Relaxed structures: Pnma MoGe2(001) on I4/mmm WSi2(101)

5 cells of MoGe2(001) on 8 of WSi2(101), with [100] along [1-3-1]; the film is strained by +0.9% and −2.1% in the plane and +0.5% along its normal. The learned potential PET-MAD placed the film on the substrate, for up to three pairs of terminations. DFT then relaxed up to 6 Å on each side of the interface, with the rest of the substrate held and the rest of the film rigid, and the same atoms of each slab alone.

The interface (60 Ge, 30 Mo, 64 Si and 32 W atoms), relaxed in r2SCAN+rVV10:
186
Lattice="4.8054 4.2138 0 -11.2126 12.6413 0 0 0 38.4" pbc="T T F"
Si -1.598 3.053 7.062
Si 1.606 3.053 7.062
Si -6.404 7.267 7.062
Si -3.2 7.267 7.062
Si 0.004 7.267 7.062
Si -8.005 11.481 7.062
Si -4.802 11.481 7.062
Si -6.404 15.694 7.062
W -3.201 4.827 8.006
W 0.003 4.827 8.006
W 3.206 4.827 8.006
W -8.007 9.04 8.006
W -4.803 9.04 8.006
W -1.599 9.04 8.006
W -9.608 13.254 8.006
W -6.405 13.254 8.006
Si 0.003 2.4 8.903
Si -4.803 6.614 8.903
Si -1.599 6.614 8.903
Si 1.605 6.614 8.903
Si -6.405 10.827 8.903
Si -3.201 10.827 8.903
Si -8.006 15.041 8.903
Si -4.803 15.041 8.903
Si -1.6 4.21 9.894
Si 1.604 4.21 9.894
Si -6.405 8.424 9.894
Si -3.202 8.424 9.894
Si 0.002 8.424 9.894
Si -8.007 12.637 9.894
Si -4.804 12.637 9.894
Si -6.405 16.851 9.894
W 1.602 1.793 10.925
W -3.203 6.007 10.925
W 0 6.007 10.925
W 3.204 6.007 10.925
W -8.009 10.22 10.925
W -4.805 10.221 10.925
W -1.602 10.22 10.925
W -6.407 14.434 10.925
Si 0.001 3.591 11.885
Si 3.204 3.591 11.885
Si -4.805 7.804 11.885
Si -1.601 7.804 11.885
Si 1.603 7.804 11.885
Si -9.61 12.018 11.885
Si -6.406 12.018 11.885
Si -3.203 12.018 11.885
Si 0.004 1.191 12.882
Si -1.598 5.406 12.87
Si 1.613 5.404 12.874
Si -6.413 9.62 12.872
Si -3.201 9.617 12.871
Si -0.001 9.62 12.867
Si -8.007 13.827 12.885
Si -4.815 13.835 12.884
W -1.608 11.412 13.85
W -1.607 3.006 13.866
W 1.612 2.988 13.864
W -3.2 7.206 13.854
W 0.012 7.216 13.868
W -8.028 11.428 13.869
W -4.806 11.419 13.858
W -6.409 15.628 13.862
Si 0.016 4.783 14.846
Si -4.79 9.001 14.842
Si -3.224 13.22 14.843
Si -3.213 4.786 14.858
Si 3.209 4.796 14.866
Si -1.585 9.015 14.875
Si -9.627 13.21 14.883
Si -6.411 13.206 14.904
Si -0.046 2.363 15.839
Si -4.845 6.603 15.826
Si -1.531 6.609 15.788
Si -6.424 10.792 15.794
Si 1.605 6.613 15.883
Si -3.193 10.807 15.864
Si -7.936 15.029 15.861
Si -4.891 15.035 15.956
W 1.578 4.155 16.743
W -6.383 8.362 16.72
W -1.573 4.155 16.837
W 4.767 4.249 16.798
W -3.147 8.343 16.783
W -4.833 12.585 16.789
W -0.032 8.41 16.858
W -8.021 12.523 16.88
Si -3.152 5.926 17.406
Si 1.635 1.812 17.569
Si -7.941 10.058 17.651
Si -4.867 10.248 17.651
Si 0.06 5.929 17.785
Si 2.979 5.805 17.95
Si -1.855 10.152 18.029
Si -6.291 13.919 18.296
Ge 0.143 1.154 19.319
Ge -2.176 3.714 19.286
Ge -4.488 6.05 19.333
Ge -6.597 8.704 19.271
Ge -8.849 11.55 19.309
Mo 0.46 3.883 19.359
Mo -1.781 6.253 19.386
Mo -4.072 8.758 19.386
Mo -6.284 11.461 19.42
Mo -8.355 13.976 19.605
Mo -3.848 13.493 20.711
Mo 2.895 5.882 20.766
Mo -1.663 10.836 20.788
Mo -6.104 15.954 20.758
Mo 0.611 8.327 20.854
Ge -4.258 10.863 21.034
Ge 2.459 3.329 21.119
Ge 0.25 5.782 21.119
Ge -2.024 8.268 21.081
Ge -6.415 13.377 21.219
Ge -0.074 3.269 21.867
Ge -2.333 5.774 21.878
Ge -4.59 8.299 21.885
Ge -6.808 10.842 21.869
Ge -9.05 13.397 21.945
Ge -0.266 0.852 22.616
Ge -2.494 3.373 22.631
Ge -4.761 5.889 22.628
Ge -7.027 8.43 22.59
Ge -9.237 10.961 22.604
Ge 1.961 5.066 23.396
Ge -0.288 7.579 23.392
Ge -2.533 10.102 23.377
Ge -4.758 12.628 23.411
Ge -7.013 15.18 23.424
Mo 1.577 2.493 23.725
Mo -0.661 4.998 23.711
Mo -2.918 7.518 23.709
Mo -5.157 10.055 23.697
Mo -7.377 12.583 23.72
Mo 3.981 4.582 25.085
Mo 1.738 7.11 25.085
Mo -0.504 9.639 25.085
Mo -2.747 12.167 25.085
Mo -4.989 14.695 25.085
Ge -0.441 2.946 25.416
Ge -2.683 5.475 25.416
Ge -4.926 8.003 25.416
Ge -7.168 10.531 25.416
Ge -9.411 13.059 25.416
Ge 2.137 2.963 26.18
Ge -0.105 5.491 26.18
Ge -2.348 8.019 26.18
Ge -4.59 10.547 26.18
Ge -6.833 13.076 26.18
Ge 2.321 5.373 26.922
Ge 0.078 7.901 26.922
Ge -2.164 10.429 26.922
Ge -4.407 12.958 26.922
Ge -6.65 15.486 26.922
Ge 0.08 1.161 27.724
Ge -2.162 3.69 27.724
Ge -4.405 6.218 27.724
Ge -6.647 8.746 27.724
Ge -8.89 11.274 27.724
Mo 0.471 3.749 28.03
Mo -1.772 6.277 28.03
Mo -4.014 8.805 28.03
Mo -6.257 11.334 28.03
Mo -8.499 13.862 28.03
Mo 2.905 5.884 29.37
Mo 0.662 8.413 29.37
Mo -1.58 10.941 29.37
Mo -3.823 13.469 29.37
Mo -6.065 15.997 29.37
Ge 2.543 3.317 29.578
Ge 0.3 5.845 29.578
Ge -1.942 8.373 29.578
Ge -4.185 10.902 29.578
Ge -6.427 13.43 29.578
Ge -0.07 3.292 30.602
Ge -2.313 5.82 30.602
Ge -4.555 8.348 30.602
Ge -6.798 10.877 30.602
Ge -9.041 13.405 30.602
Ge -0.283 0.847 31.357
Ge -2.526 3.376 31.357
Ge -4.768 5.904 31.357
Ge -7.011 8.432 31.357
Ge -9.253 10.96 31.357

The strained slab of Pnma MoGe2(001) alone (60 Ge and 30 Mo atoms), relaxed in r2SCAN+rVV10:
90
Lattice="4.8054 4.2138 0 -11.2126 12.6413 0 0 0 25.6" pbc="T T F"
Ge 0.121 1.175 6.758
Ge -2.11 3.707 6.76
Ge -4.359 6.234 6.759
Ge -6.599 8.763 6.76
Ge -8.84 11.299 6.762
Mo 0.37 3.636 7.048
Mo -1.879 6.17 7.043
Mo -4.119 8.695 7.046
Mo -6.361 11.225 7.043
Mo -8.612 13.763 7.048
Mo 2.901 5.858 8.288
Mo 0.66 8.387 8.286
Mo -1.583 10.915 8.287
Mo -3.825 13.444 8.285
Mo -6.069 15.973 8.287
Ge 2.509 3.272 8.496
Ge 0.269 5.801 8.472
Ge -1.973 8.331 8.475
Ge -4.217 10.858 8.48
Ge -6.459 13.39 8.467
Ge -0.054 3.274 9.432
Ge -2.292 5.803 9.43
Ge -4.535 8.329 9.431
Ge -6.777 10.862 9.429
Ge -9.019 13.384 9.432
Ge -0.257 0.842 10.129
Ge -2.502 3.37 10.129
Ge -4.742 5.897 10.128
Ge -6.985 8.426 10.128
Ge -9.228 10.953 10.128
Ge 1.975 5.049 10.857
Ge -0.268 7.576 10.855
Ge -2.509 10.104 10.856
Ge -4.753 12.632 10.854
Ge -6.994 15.16 10.856
Mo 1.591 2.464 11.243
Mo -0.652 4.992 11.244
Mo -2.894 7.52 11.245
Mo -5.137 10.049 11.243
Mo -7.38 12.576 11.244
Mo 3.988 4.567 12.596
Mo 1.746 7.096 12.596
Mo -0.497 9.624 12.596
Mo -2.74 12.152 12.596
Mo -4.982 14.681 12.596
Ge -0.434 2.932 12.927
Ge -2.676 5.46 12.927
Ge -4.919 7.988 12.927
Ge -7.161 10.517 12.927
Ge -9.404 13.045 12.927
Ge 2.144 2.948 13.691
Ge -0.098 5.476 13.691
Ge -2.341 8.005 13.691
Ge -4.583 10.533 13.691
Ge -6.826 13.061 13.691
Ge 2.328 5.358 14.433
Ge 0.085 7.887 14.433
Ge -2.157 10.415 14.433
Ge -4.4 12.943 14.433
Ge -6.642 15.471 14.433
Ge 0.088 1.147 15.235
Ge -2.155 3.675 15.235
Ge -4.397 6.203 15.235
Ge -6.64 8.732 15.235
Ge -8.882 11.26 15.235
Mo 0.478 3.734 15.541
Mo -1.765 6.262 15.541
Mo -4.007 8.791 15.541
Mo -6.25 11.319 15.541
Mo -8.492 13.847 15.541
Mo 2.912 5.87 16.881
Mo 0.67 8.398 16.881
Mo -1.573 10.926 16.881
Mo -3.816 13.455 16.881
Mo -6.058 15.983 16.881
Ge 2.55 3.302 17.089
Ge 0.307 5.831 17.089
Ge -1.935 8.359 17.089
Ge -4.178 10.887 17.089
Ge -6.42 13.415 17.089
Ge -0.063 3.277 18.113
Ge -2.306 5.806 18.113
Ge -4.548 8.334 18.113
Ge -6.791 10.862 18.113
Ge -9.033 13.39 18.113
Ge -0.276 0.833 18.868
Ge -2.519 3.361 18.868
Ge -4.761 5.889 18.868
Ge -7.004 8.418 18.868
Ge -9.246 10.946 18.868

The interface (60 Ge, 30 Mo, 64 Si and 32 W atoms), relaxed in r2SCAN+rVV10:
186
Lattice="4.8054 4.2138 0 -11.2126 12.6413 0 0 0 38.4" pbc="T T F"
Si -1.598 3.053 7.109
Si 1.606 3.053 7.109
Si -6.404 7.267 7.109
Si -3.2 7.267 7.109
Si 0.004 7.267 7.109
Si -8.005 11.481 7.109
Si -4.802 11.481 7.109
Si -6.404 15.694 7.109
W -3.201 4.827 8.054
W 0.003 4.827 8.054
W 3.206 4.827 8.054
W -8.007 9.04 8.054
W -4.803 9.04 8.054
W -1.599 9.04 8.054
W -9.608 13.254 8.054
W -6.405 13.254 8.054
Si 0.003 2.4 8.95
Si -4.803 6.614 8.95
Si -1.599 6.614 8.95
Si 1.605 6.614 8.95
Si -6.405 10.827 8.95
Si -3.201 10.827 8.95
Si -8.006 15.041 8.95
Si -4.803 15.041 8.95
Si -1.6 4.21 9.941
Si 1.604 4.21 9.941
Si -6.405 8.424 9.941
Si -3.202 8.424 9.941
Si 0.002 8.424 9.941
Si -8.007 12.637 9.941
Si -4.804 12.637 9.941
Si -6.405 16.851 9.941
W 1.602 1.793 10.972
W -3.203 6.007 10.972
W 0 6.007 10.972
W 3.204 6.007 10.972
W -8.009 10.22 10.972
W -4.805 10.221 10.972
W -1.602 10.22 10.972
W -6.407 14.434 10.972
Si 0.001 3.591 11.932
Si 3.204 3.591 11.932
Si -4.805 7.804 11.932
Si -1.601 7.804 11.932
Si 1.603 7.804 11.932
Si -9.61 12.018 11.932
Si -6.406 12.018 11.932
Si -3.203 12.018 11.932
Si 0.009 1.19 12.923
Si -1.604 5.41 12.918
Si 1.605 5.408 12.914
Si -6.413 9.62 12.926
Si -3.214 9.617 12.921
Si -0.007 9.623 12.926
Si -8.001 13.831 12.932
Si -4.807 13.836 12.936
W -1.594 3.004 13.897
W 1.618 2.987 13.889
W -3.217 7.208 13.916
W -0.002 7.207 13.893
W -8.006 11.427 13.935
W -4.81 11.414 13.91
W -1.618 11.414 13.904
W -6.402 15.629 13.922
Si -3.201 4.786 14.9
Si 0.012 4.803 14.894
Si 3.206 4.796 14.88
Si -4.825 8.994 14.924
Si -1.627 8.998 14.911
Si -9.582 13.214 14.934
Si -3.209 13.219 14.912
Si -6.409 13.215 14.95
Si 0.078 2.401 15.851
Si -4.846 6.556 15.916
Si -1.63 6.606 15.869
Si 1.611 6.601 15.871
Si -6.366 10.806 15.911
Si -3.234 10.794 15.902
Si -8.024 15.032 15.93
Si -4.81 15.01 15.946
W -1.582 4.192 16.84
W 1.61 4.209 16.773
W -6.419 8.332 16.793
W -3.292 8.338 16.848
W -0.008 8.359 16.786
W -4.795 12.599 16.842
W -6.402 16.807 16.786
W -8.053 12.61 16.956
Si -1.493 1.734 17.553
Si -3.171 5.885 17.732
Si -0.036 5.939 17.717
Si -1.7 9.974 17.706
Si -7.874 10.147 17.703
Si -6.459 14.294 17.826
Si 1.526 1.771 17.915
Si -4.837 10.115 17.942
Ge 1.87 5.158 19.22
Ge 0.146 8.463 19.298
Ge -4.528 13.131 19.297
Ge -6.444 16.348 19.313
Ge -1.742 3.498 19.444
Ge -6.386 7.391 19.386
Ge -8.457 11.933 19.629
Ge -3.897 7.081 19.818
Ge -6.33 9.928 19.963
Ge 0.347 2.102 20.089
Ge -3.619 9.788 20.923
Ge -1.339 7.147 21.117
Mo 1.199 7.053 21.143
Ge -8.096 14.808 21.129
Mo -5.495 14.769 21.123
Ge 0.766 4.522 21.216
Mo -0.98 9.762 21.176
Ge -5.85 12.225 21.172
Mo 3.467 4.671 21.275
Mo -3.195 12.287 21.268
Mo -3.444 7.597 22.424
Mo -7.958 12.642 22.479
Mo 0.998 2.473 22.604
Mo -1.241 5.044 22.601
Mo -5.689 10.117 22.561
Ge -1.634 2.475 22.93
Ge -3.81 4.957 22.862
Ge -6.038 7.549 22.925
Ge -8.309 10.059 22.903
Ge -10.552 12.547 22.927
Ge -1.582 9.213 23.642
Ge -6.077 14.259 23.647
Ge 2.876 4.124 23.698
Ge 0.621 6.675 23.664
Ge -3.835 11.726 23.686
Ge 0.448 4.272 24.404
Ge -1.802 6.803 24.373
Ge -4.009 9.311 24.36
Ge -6.274 11.851 24.38
Ge -8.496 14.355 24.384
Ge 0.129 1.721 25.155
Ge -2.113 4.249 25.155
Ge -4.356 6.777 25.155
Ge -6.598 9.306 25.155
Ge -8.841 11.834 25.155
Mo 2.307 5.884 25.489
Mo 0.064 8.412 25.489
Mo -2.179 10.941 25.489
Mo -4.421 13.469 25.489
Mo -6.664 15.997 25.489
Mo -0.089 3.782 26.817
Mo -2.331 6.31 26.817
Mo -4.574 8.838 26.817
Mo -6.816 11.367 26.817
Mo -9.059 13.895 26.817
Ge 2.552 3.85 27.262
Ge 0.309 6.378 27.262
Ge -1.933 8.906 27.262
Ge -4.176 11.435 27.262
Ge -6.418 13.963 27.262
Ge -1.9 2.192 27.968
Ge -4.143 4.721 27.968
Ge -6.385 7.249 27.968
Ge -8.628 9.777 27.968
Ge -10.87 12.305 27.968
Ge 0.572 2.115 28.709
Ge -1.67 4.644 28.709
Ge -3.913 7.172 28.709
Ge -6.155 9.7 28.709
Ge -8.398 12.229 28.709
Mo 3.481 4.664 29.815
Mo 1.238 7.192 29.815
Mo -1.004 9.721 29.815
Mo -3.247 12.249 29.815
Mo -5.489 14.777 29.815
Ge 0.879 4.628 29.98
Ge -1.364 7.156 29.98
Ge -3.607 9.684 29.98
Ge -5.849 12.213 29.98
Ge -8.091 14.741 29.98
Mo 0.863 2.37 31.138
Mo -1.379 4.898 31.138
Mo -3.622 7.426 31.138
Mo -5.864 9.954 31.138
Mo -8.107 12.483 31.138
Ge -1.597 2.452 31.353
Ge -3.84 4.98 31.353
Ge -6.082 7.509 31.353
Ge -8.325 10.037 31.353
Ge -10.567 12.565 31.353

The strained slab of Pnma MoGe2(001) alone (60 Ge and 30 Mo atoms), relaxed in r2SCAN+rVV10:
90
Lattice="4.8054 4.2138 0 -11.2126 12.6413 0 0 0 25.6" pbc="T T F"
Ge 2.555 6.088 6.564
Ge 0.317 8.619 6.56
Ge -1.927 11.146 6.562
Ge -4.171 13.673 6.562
Ge -6.41 16.204 6.56
Ge 0.22 1.793 7.478
Ge -2.022 4.321 7.478
Ge -4.263 6.85 7.478
Ge -6.508 9.377 7.478
Ge -8.748 11.905 7.478
Ge 0.935 4.635 8.551
Ge -1.308 7.164 8.551
Ge -3.55 9.691 8.551
Ge -5.793 12.22 8.551
Ge -8.035 14.748 8.551
Mo 3.437 4.595 8.821
Mo 1.194 7.123 8.822
Mo -1.048 9.652 8.821
Mo -3.291 12.179 8.822
Mo -5.533 14.709 8.821
Mo 0.99 2.439 9.966
Mo -1.253 4.967 9.966
Mo -3.495 7.495 9.966
Mo -5.738 10.024 9.966
Mo -7.98 12.552 9.966
Ge -1.63 2.395 10.442
Ge -3.872 4.923 10.443
Ge -6.114 7.451 10.442
Ge -8.357 9.98 10.442
Ge -10.599 12.508 10.442
Ge 2.837 4.059 11.206
Ge 0.595 6.587 11.206
Ge -1.648 9.116 11.206
Ge -3.89 11.644 11.206
Ge -6.133 14.172 11.206
Ge 0.41 4.173 11.859
Ge -1.832 6.701 11.859
Ge -4.075 9.229 11.859
Ge -6.317 11.758 11.859
Ge -8.56 14.286 11.859
Ge 0.095 1.648 12.671
Ge -2.148 4.177 12.671
Ge -4.39 6.705 12.671
Ge -6.633 9.233 12.671
Ge -8.875 11.761 12.671
Mo 2.272 5.812 13.005
Mo 0.029 8.34 13.005
Mo -2.213 10.868 13.005
Mo -4.456 13.397 13.005
Mo -6.698 15.925 13.005
Mo -0.123 3.709 14.334
Mo -2.366 6.238 14.334
Mo -4.608 8.766 14.334
Mo -6.851 11.294 14.334
Mo -9.093 13.822 14.334
Ge 2.517 3.778 14.778
Ge 0.275 6.306 14.778
Ge -1.968 8.834 14.778
Ge -4.21 11.362 14.778
Ge -6.453 13.89 14.778
Ge 2.871 6.334 15.485
Ge 0.628 8.862 15.485
Ge -1.614 11.39 15.485
Ge -3.857 13.918 15.485
Ge -6.099 16.447 15.485
Ge 0.538 2.043 16.225
Ge -1.705 4.571 16.225
Ge -3.947 7.1 16.225
Ge -6.19 9.628 16.225
Ge -8.432 12.156 16.225
Mo 3.446 4.592 17.332
Mo 1.203 7.12 17.332
Mo -1.039 9.648 17.332
Mo -3.281 12.177 17.332
Mo -5.524 14.705 17.332
Ge 0.844 4.556 17.497
Ge -1.399 7.084 17.497
Ge -3.641 9.612 17.497
Ge -5.884 12.14 17.497
Ge -8.126 14.668 17.497
Mo 0.829 2.297 18.654
Mo -1.414 4.826 18.654
Mo -3.656 7.354 18.654
Mo -5.899 9.882 18.654
Mo -8.141 12.41 18.654
Ge -1.632 2.38 18.869
Ge -3.874 4.908 18.869
Ge -6.117 7.436 18.869
Ge -8.359 9.965 18.869
Ge -10.602 12.493 18.869
